Relaxed structures: P63/mmc Re(0001) on Pbam Ca2SnO4(010)

8 cells of Re(0001) on 3 of Ca2SnO4(010), with [11-20] along [100]; the film is strained by +4.5% and +2.9% in the plane and −2.3% along its normal. The learned potential PET-MAD placed the film on the substrate, for up to three pairs of terminations. DFT then relaxed up to 6 Å on each side of the interface, with the rest of the substrate held and the rest of the film rigid, and the same atoms of each slab alone.

The interface (Ca24O48Re48Sn12), relaxed in r2SCAN+rVV10:
132
Lattice="0 5.7479 0 -9.8038 0 0 0 0 44.8" pbc="T T F"
O -8.17 0.706 7.146
O -4.902 0.706 7.146
O -1.634 0.706 7.146
Ca -6.535 2.175 7.148
Ca -3.267 2.175 7.148
Ca 0.001 2.175 7.148
O -8.17 3.589 8.125
O -4.902 3.589 8.125
O -1.634 3.589 8.125
Ca -6.535 5.294 8.274
Ca -3.267 5.294 8.274
Ca 0 5.294 8.274
O -6.537 1.556 9.594
O -3.269 1.556 9.594
O -0.001 1.556 9.594
Sn -8.17 2.86 10.03
Sn -4.902 2.86 10.03
Sn -1.634 2.86 10.03
O -6.536 4.165 10.504
O -3.268 4.165 10.504
O 0 4.165 10.504
Ca -6.536 0.403 11.787
Ca -3.268 0.403 11.787
Ca 0 0.403 11.787
O -8.17 2.088 11.898
O -4.902 2.088 11.898
O -1.634 2.088 11.898
O -8.17 4.962 12.998
O -4.902 4.962 12.998
O -1.634 4.962 12.998
Ca -6.536 3.277 13.109
Ca -3.268 3.277 13.109
Ca 0 3.277 13.109
O -6.536 1.305 14.393
O -3.268 1.305 14.393
O 0 1.305 14.393
Sn -8.17 0 14.868
Sn -4.902 0 14.868
Sn -1.634 0 14.868
O -6.536 4.443 15.343
O -3.268 4.443 15.343
O 0 4.443 15.343
Ca -6.536 2.471 16.627
Ca -3.268 2.471 16.627
Ca 0 2.471 16.627
O -8.17 0.786 16.738
O -4.902 0.786 16.738
O -1.634 0.786 16.738
O -8.17 3.66 17.838
O -4.902 3.66 17.838
O -1.634 3.66 17.838
Ca -6.536 5.345 17.95
Ca -3.268 5.345 17.95
Ca 0 5.345 17.95
O -6.536 1.569 19.233
O -3.268 1.569 19.233
O 0 1.569 19.233
Sn -8.17 2.874 19.708
Sn -4.902 2.874 19.708
Sn -1.634 2.874 19.708
O -6.533 4.186 20.196
O -3.268 4.18 20.209
O -0.004 4.186 20.19
Ca -9.798 0.411 21.473
Ca -6.543 0.393 21.488
Ca -3.272 0.418 21.478
O -8.167 2.087 21.555
O -4.912 2.078 21.55
O -1.631 2.095 21.565
Ca -3.275 3.304 22.741
Ca -6.542 3.272 22.764
O -8.186 4.929 22.81
O -4.879 4.929 22.802
Ca -9.797 3.301 22.852
O -1.654 4.931 22.859
O -9.761 1.254 23.694
O -3.313 1.32 23.728
O -6.541 1.199 23.808
Sn -8.191 0.262 24.548
Sn -4.887 0.263 24.534
Sn -1.635 0.396 24.491
O -6.575 3.815 24.98
O -9.759 3.471 25.485
O -3.23 3.498 25.839
Re -6.508 3.451 26.736
Re -9.04 4.873 26.909
Re -9.002 2.194 27.024
Re -1.504 3.472 26.973
Re -4.051 5.046 26.997
Re -1.592 0.611 27.1
Re -6.479 0.682 27.136
Re -4.05 2.091 27.068
Re -8.107 3.526 29.048
Re -5.689 4.901 29.042
Re -8.16 0.625 29.124
Re -3.217 0.627 29.113
Re -5.712 2.101 29.105
Re -0.793 2.08 29.092
Re -3.248 3.505 29.126
Re -0.784 4.955 29.069
Re -6.457 0.64 31.324
Re -1.566 0.64 31.339
Re -8.915 2.069 31.344
Re -4.033 2.073 31.344
Re -8.928 4.961 31.348
Re -4.034 4.968 31.339
Re -6.505 3.522 31.358
Re -1.592 3.519 31.361
Re -8.147 0.639 33.442
Re -3.245 0.639 33.442
Re -5.696 2.076 33.442
Re -0.794 2.076 33.442
Re -8.147 3.513 33.442
Re -3.245 3.513 33.442
Re -5.696 4.95 33.442
Re -0.794 4.95 33.442
Re -6.503 0.642 35.667
Re -1.601 0.642 35.667
Re -8.954 2.079 35.667
Re -4.052 2.079 35.667
Re -6.503 3.517 35.667
Re -1.601 3.517 35.667
Re -8.954 4.953 35.667
Re -4.052 4.953 35.667
Re -8.153 0.645 37.695
Re -3.251 0.645 37.695
Re -5.702 2.082 37.695
Re -0.8 2.082 37.695
Re -8.153 3.518 37.695
Re -3.251 3.518 37.695
Re -5.702 4.955 37.695
Re -0.8 4.955 37.695

The strained slab of P63/mmc Re(0001) alone (Re48), relaxed in r2SCAN+rVV10:
48
Lattice="0 5.7479 0 -9.8038 0 0 0 0 24" pbc="T T F"
Re -6.463 0.652 6.683
Re -1.561 0.652 6.683
Re -8.914 2.089 6.683
Re -4.012 2.089 6.683
Re -6.463 3.526 6.683
Re -1.561 3.526 6.683
Re -8.914 4.963 6.683
Re -4.012 4.963 6.683
Re -8.098 0.652 8.704
Re -3.196 0.652 8.704
Re -5.647 2.089 8.704
Re -0.746 2.089 8.704
Re -8.098 3.526 8.704
Re -3.196 3.526 8.704
Re -5.647 4.963 8.704
Re -0.746 4.963 8.704
Re -6.478 0.652 10.983
Re -1.576 0.652 10.983
Re -8.928 2.089 10.983
Re -4.027 2.089 10.983
Re -6.478 3.526 10.983
Re -1.576 3.526 10.983
Re -8.928 4.963 10.983
Re -4.027 4.963 10.983
Re -8.146 0.652 13.066
Re -3.244 0.652 13.066
Re -5.695 2.089 13.066
Re -0.793 2.089 13.066
Re -8.146 3.526 13.066
Re -3.244 3.526 13.066
Re -5.695 4.963 13.066
Re -0.793 4.963 13.066
Re -6.502 0.655 15.29
Re -1.6 0.655 15.29
Re -8.953 2.092 15.29
Re -4.051 2.092 15.29
Re -6.502 3.529 15.29
Re -1.6 3.529 15.29
Re -8.953 4.966 15.29
Re -4.051 4.966 15.29
Re -8.152 0.657 17.319
Re -3.25 0.657 17.319
Re -5.701 2.094 17.319
Re -0.799 2.094 17.319
Re -8.152 3.531 17.319
Re -3.25 3.531 17.319
Re -5.701 4.968 17.319
Re -0.799 4.968 17.319

The interface (Ca24O48Re48Sn12), relaxed in r2SCAN+rVV10:
132
Lattice="0 5.7479 0 -9.8038 0 0 0 0 44.8" pbc="T T F"
O -6.536 1.084 6.864
O -3.268 1.084 6.864
O 0 1.084 6.864
Sn -8.171 5.712 7.476
Sn -4.903 5.712 7.476
Sn -1.635 5.712 7.476
O -6.536 4.421 7.843
O -3.268 4.421 7.843
O 0 4.421 7.843
Ca -6.536 2.467 9.046
Ca -3.268 2.467 9.046
Ca 0 2.467 9.046
O -8.171 0.795 9.3
O -4.904 0.795 9.3
O -1.635 0.795 9.3
O -8.172 3.655 10.312
O -4.904 3.655 10.312
O -1.636 3.655 10.312
Ca -6.537 5.342 10.498
Ca -3.269 5.342 10.498
Ca -0.001 5.342 10.498
O -6.536 1.569 11.744
O -3.268 1.569 11.744
O 0 1.569 11.744
Sn -8.17 2.874 12.186
Sn -4.902 2.874 12.186
Sn -1.634 2.874 12.186
O -6.536 4.179 12.661
O -3.268 4.179 12.661
O 0 4.179 12.661
Ca -6.536 0.403 13.944
Ca -3.268 0.403 13.944
Ca 0 0.403 13.944
O -8.17 2.088 14.056
O -4.902 2.088 14.056
O -1.634 2.088 14.056
O -8.17 4.962 15.155
O -4.902 4.962 15.155
O -1.634 4.962 15.155
Ca -6.536 3.277 15.267
Ca -3.268 3.277 15.267
Ca 0 3.277 15.267
O -6.536 1.305 16.551
O -3.268 1.305 16.551
O 0 1.305 16.551
Sn -8.17 0 17.026
Sn -4.902 0 17.026
Sn -1.634 0 17.026
O -6.536 4.443 17.501
O -3.268 4.443 17.501
O 0 4.443 17.501
Ca -6.536 2.471 18.785
Ca -3.268 2.471 18.785
Ca 0 2.471 18.785
O -8.17 0.786 18.896
O -4.902 0.786 18.896
O -1.634 0.786 18.896
O -8.166 3.671 19.997
O -4.907 3.671 19.995
O -1.634 3.667 19.976
Ca -6.536 5.354 20.112
Ca -3.269 5.35 20.109
Ca 0.001 5.35 20.109
O -9.794 1.578 21.356
O -6.537 1.578 21.374
O -3.278 1.579 21.354
Sn -1.634 2.843 21.813
Sn -8.171 2.853 21.841
Sn -4.902 2.852 21.838
O -6.537 4.18 22.375
O -3.256 4.176 22.351
O -0.013 4.175 22.355
Ca -6.537 0.41 23.732
O -8.158 2.07 23.714
O -4.916 2.067 23.71
O -1.633 2.055 23.67
Ca -3.264 0.397 23.757
Ca -0.01 0.402 23.752
Ca -6.531 3.438 24.738
Ca -3.26 3.371 24.686
Ca -0.003 3.376 24.706
O -8.26 5.025 24.958
O -4.817 5.008 24.952
O -1.648 4.998 25.103
Re -1.681 0.684 27.102
Re -8.834 5.083 27.146
Re -1.683 3.791 27.239
Re -4.295 5.063 27.157
Re -9.04 2.121 27.328
Re -4.111 2.136 27.317
Re -6.581 0.79 27.373
Re -6.599 3.59 27.48
Re -0.86 5.104 29.249
Re -3.288 0.718 29.256
Re -0.897 2.218 29.271
Re -3.316 3.65 29.273
Re -8.254 0.726 29.352
Re -5.752 2.167 29.404
Re -8.286 3.674 29.372
Re -5.711 5.088 29.376
Re -6.606 0.761 31.606
Re -1.69 0.769 31.571
Re -9.064 2.204 31.582
Re -4.126 2.206 31.582
Re -6.605 3.647 31.591
Re -1.69 3.64 31.559
Re -9.063 5.078 31.604
Re -4.131 5.075 31.59
Re -8.268 0.765 33.675
Re -3.366 0.765 33.675
Re -5.817 2.202 33.675
Re -0.915 2.202 33.675
Re -8.268 3.639 33.675
Re -3.366 3.639 33.675
Re -5.817 5.076 33.675
Re -0.915 5.076 33.675
Re -6.624 0.769 35.899
Re -1.722 0.769 35.899
Re -9.075 2.205 35.899
Re -4.173 2.205 35.899
Re -6.624 3.643 35.899
Re -1.722 3.643 35.899
Re -9.075 5.08 35.899
Re -4.173 5.08 35.899
Re -8.273 0.771 37.927
Re -3.371 0.771 37.927
Re -5.822 2.208 37.927
Re -0.92 2.208 37.927
Re -8.273 3.645 37.927
Re -3.371 3.645 37.927
Re -5.822 5.082 37.927
Re -0.92 5.082 37.927

The interface (Ca24O48Re48Sn12), relaxed in r2SCAN+rVV10:
132
Lattice="0 5.7479 0 -9.8038 0 0 0 0 44.8" pbc="T T F"
O -8.172 3.879 6.882
O -4.905 3.879 6.882
O -1.637 3.879 6.882
Ca -6.538 5.237 7.118
Ca -3.27 5.237 7.118
Ca -0.002 5.237 7.118
O -6.536 1.515 8.187
O -3.268 1.515 8.187
O 0 1.515 8.187
Sn -8.17 2.851 8.617
Sn -4.902 2.851 8.617
Sn -1.634 2.851 8.617
O -6.537 4.139 9.197
O -3.268 4.139 9.197
O -0.001 4.139 9.197
Ca -9.803 0.41 10.439
Ca -6.535 0.41 10.439
Ca -3.267 0.41 10.439
O -8.17 2.075 10.499
O -4.902 2.075 10.499
O -1.634 2.075 10.499
O -8.171 4.96 11.616
O -4.903 4.96 11.616
O -1.635 4.96 11.616
Ca -6.536 3.277 11.712
Ca -3.268 3.277 11.712
Ca 0 3.277 11.712
O -6.536 1.305 12.996
O -3.268 1.305 12.996
O 0 1.305 12.996
Sn -8.17 0 13.471
Sn -4.902 0 13.471
Sn -1.634 0 13.471
O -6.536 4.443 13.946
O -3.268 4.443 13.946
O 0 4.443 13.946
Ca -6.536 2.471 15.23
Ca -3.268 2.471 15.23
Ca 0 2.471 15.23
O -8.17 0.786 15.341
O -4.902 0.786 15.341
O -1.634 0.786 15.341
O -8.17 3.66 16.441
O -4.902 3.66 16.441
O -1.634 3.66 16.441
Ca -6.536 5.345 16.552
Ca -3.268 5.345 16.552
Ca 0 5.345 16.552
O -6.536 1.569 17.836
O -3.268 1.569 17.836
O 0 1.569 17.836
Sn -8.17 2.874 18.311
Sn -4.902 2.874 18.311
Sn -1.634 2.874 18.311
O -6.536 4.179 18.786
O -3.268 4.179 18.786
O 0 4.179 18.786
Ca -6.533 0.408 20.086
Ca -3.267 0.412 20.085
Ca 0.001 0.409 20.089
O -8.168 2.087 20.169
O -4.896 2.096 20.177
O -1.639 2.095 20.176
Ca -6.525 3.289 21.329
Ca -0.006 3.291 21.321
O -8.165 4.943 21.267
O -4.894 4.987 21.296
O -1.639 4.982 21.293
Ca -3.267 3.307 21.354
O -9.77 1.261 22.615
O -6.566 1.268 22.631
O -3.261 1.297 22.675
Sn -8.166 5.674 23.162
Sn -4.907 5.74 23.199
Sn -1.622 5.735 23.196
O -6.51 4.388 23.54
O -0.017 4.385 23.533
O -3.267 4.442 23.582
Ca -9.726 2.432 24.638
Ca -6.598 2.438 24.667
Ca -3.257 2.451 24.709
O -8.172 0.786 25.004
O -4.952 1.024 24.984
O -1.56 1.012 24.983
Re -8.149 0.123 27.138
Re -5.586 1.419 27.292
Re -0.924 1.411 27.274
Re -8.127 2.968 27.346
Re -0.776 4.337 27.32
Re -5.689 4.351 27.334
Re -3.257 0.019 27.375
Re -3.232 2.975 27.452
Re -9.745 0.061 29.303
Re -7.331 1.447 29.3
Re -9.791 2.904 29.33
Re -7.338 4.382 29.321
Re -4.889 0.048 29.38
Re -2.399 1.46 29.391
Re -4.916 2.893 29.393
Re -2.407 4.381 29.401
Re -8.161 0.036 31.619
Re -3.267 0.037 31.645
Re -5.725 1.486 31.629
Re -0.797 1.477 31.623
Re -8.163 2.91 31.608
Re -3.268 2.904 31.631
Re -5.716 4.355 31.628
Re -0.797 4.355 31.624
Re -4.933 0.04 33.712
Re -0.031 0.04 33.712
Re -7.384 1.477 33.712
Re -2.482 1.477 33.712
Re -4.933 2.914 33.712
Re -0.031 2.914 33.712
Re -7.384 4.351 33.712
Re -2.482 4.351 33.712
Re -8.191 0.043 35.936
Re -3.289 0.043 35.936
Re -5.74 1.48 35.936
Re -0.838 1.48 35.936
Re -8.191 2.917 35.936
Re -3.289 2.917 35.936
Re -5.74 4.354 35.936
Re -0.838 4.354 35.936
Re -4.939 0.045 37.964
Re -0.037 0.045 37.964
Re -7.389 1.482 37.964
Re -2.487 1.482 37.964
Re -4.939 2.919 37.964
Re -0.037 2.919 37.964
Re -7.389 4.356 37.964
Re -2.487 4.356 37.964
